Relaxed structures: In0.5625Ga0.4375P/AlAs on GaAs(110)

Each layer is strained to the substrate's lattice, and an alloy is one quasirandom cell.

A superlattice of the two layers (Al32As32Ga14In18P32), relaxed in r2SCAN:
128
Lattice="7.9917 0 0 0 11.302 0 0 0 32.1918" pbc="T T T"
P 2.095 4.187 0.932
P 2.001 9.798 0.923
P 5.988 9.754 0.936
Ga 4.009 5.555 1.044
In 7.969 5.575 0.986
In 4.014 11.292 0.992
In 7.97 11.293 0.991
P 5.889 4.111 1.054
P 7.888 1.47 3.035
In 2.068 8.409 3.028
P 4.101 1.321 3.143
In 2.05 2.801 3.066
Ga 5.938 2.79 3.063
P 3.999 6.784 3.085
P 0.007 6.994 3.058
In 5.935 8.404 3.078
P 2.11 9.954 5.036
Ga 4.035 0.005 5.112
In 7.958 0.009 5.1
P 5.902 4.089 5.067
Ga 4.038 5.535 5.116
In 7.959 5.551 5.101
P 2.097 4.204 5.177
P 5.885 9.836 5.184
P 3.998 1.437 7.004
In 2.057 8.407 7.043
P 0.005 1.577 7.086
Ga 2.052 2.812 7.07
Ga 5.947 2.796 7.067
P 4.106 6.894 7.087
P 7.888 7.093 7.078
Ga 5.94 8.397 7.071
P 2.105 4.177 8.996
P 5.976 9.737 9.001
In 4.026 0.005 9.092
In 7.948 0.008 9.075
P 5.889 4.069 9.096
Ga 4.034 5.529 9.063
In 7.959 5.551 9.082
P 2 9.851 9.097
P 7.884 1.476 11.133
In 2.048 2.808 11.142
Ga 5.94 2.793 11.131
P 4.003 6.764 11.113
In 2.067 8.394 11.14
In 5.941 8.39 11.144
P 4.105 1.332 11.247
P 0.009 6.965 11.17
P 5.905 4.084 13.13
P 2.108 9.965 13.122
Ga 4.038 0.009 13.217
In 7.96 0.012 13.19
Ga 4.036 5.531 13.159
In 7.96 5.549 13.236
P 5.895 9.841 13.236
P 2.096 4.188 13.268
Ga 5.962 2.778 15.115
P 4.096 6.963 15.08
Ga 5.951 8.441 15.138
In 2.036 8.45 15.135
P 3.999 1.406 15.153
P 0.003 1.516 15.229
Ga 2.037 2.788 15.159
P 7.889 7.095 15.228
Al 4.008 0.078 17.114
Al 7.971 0.09 17.115
As 5.987 4.25 17.101
As 2 4.29 17.109
Al 4.013 5.685 17.072
Al 7.969 5.693 17.112
As 5.984 9.935 17.102
As 1.996 10.016 17.218
As 3.998 1.478 19.125
As 7.983 1.469 19.14
Al 1.993 2.888 19.123
Al 5.993 2.885 19.135
As 3.994 7.112 19.085
As 7.989 7.107 19.12
Al 5.993 8.532 19.115
Al 1.994 8.532 19.152
Al 3.993 0.053 21.121
Al 7.989 0.051 21.136
As 1.996 4.296 21.128
As 5.991 4.302 21.135
Al 3.993 5.714 21.112
Al 7.99 5.71 21.129
As 5.99 9.937 21.126
As 1.997 9.936 21.156
As 3.995 1.466 23.122
As 7.989 1.469 23.133
Al 1.998 2.882 23.131
Al 5.99 2.885 23.139
As 3.994 7.11 23.134
As 7.99 7.117 23.131
Al 5.99 8.529 23.134
Al 1.998 8.528 23.155
Al 3.996 0.056 25.124
Al 7.989 0.054 25.133
As 1.997 4.288 25.14
Al 3.996 5.704 25.149
Al 7.989 5.702 25.128
As 5.991 9.941 25.138
As 5.992 4.285 25.155
As 1.998 9.944 25.151
As 3.995 1.462 27.125
As 7.991 1.454 27.139
Al 1.997 2.874 27.143
As 7.99 7.123 27.116
Al 5.992 8.536 27.148
Al 5.993 2.875 27.167
As 3.996 7.12 27.159
Al 1.998 8.534 27.155
Al 0 0.047 29.145
Al 3.995 0.042 29.117
As 1.998 4.301 29.135
Al 7.991 5.705 29.104
As 5.993 4.299 29.173
Al 3.996 5.706 29.169
As 2.003 9.925 29.175
As 5.988 9.929 29.17
As -0.001 1.537 31.082
As 3.997 1.504 31.063
Al 2.016 2.906 31.149
As 7.99 7.126 31.073
Al 5.975 2.902 31.199
As 4.002 7.039 31.235
Al 2.017 8.488 31.175
Al 5.977 8.484 31.164
